Relaxed structures from a DFT study of a free-standing (001) film of 2 cation layers cut from polar orthorhombic (Pca21) ZrO2; polar axis c, with 1 × (F⁻ added on the positive face and O replaced by F on the negative face) per 27 Å² cell, faces named by its polarization as cut

They can include metastable forms, forms that only their symmetry keeps from distorting, and reference structures, such as a clean host or a free molecule. Many lattices were held, and may come from another functional. Learned potentials proposed many of the starting structures, and made any amorphous part.

A film (2 F, 7 O and 4 Zr atoms), relaxed in r2SCAN+rVV10:
13
Lattice="5.0622 0 0 0 5.2732 0 0 0 19.2" pbc="T T F"
F 1.998 0.497 6.979
O 0.558 3.295 8.053
O 4.398 0.608 8.48
Zr 1.16 5.132 8.614
Zr 4.004 2.519 8.779
O 2.253 1.422 9.634
O 2.735 3.986 9.663
O 4.712 2.086 10.635
O 0.38 4.654 10.715
Zr 3.591 0.27 10.935
Zr 1.557 2.786 11.079
O 2.469 1.457 12.156
F 2.827 4.092 12.221

A film (2 F, 7 O and 4 Zr atoms), relaxed in r2SCAN+rVV10:
13
Lattice="5.0622 0 0 0 5.2732 0 0 0 19.5" pbc="T T F"
F 2.805 3.377 7.019
O 4.491 0.932 7.971
Zr 3.688 2.65 8.551
O 0.374 3.547 8.754
Zr 0.679 0.17 9.24
O 2.229 1.506 9.672
O 2.614 4.197 9.912
O 4.71 1.744 10.526
Zr 1.301 2.932 11.043
O 0.103 4.634 11.145
Zr 3.291 0.362 11.294
O 2.161 1.631 12.259
F 2.492 4.165 12.481
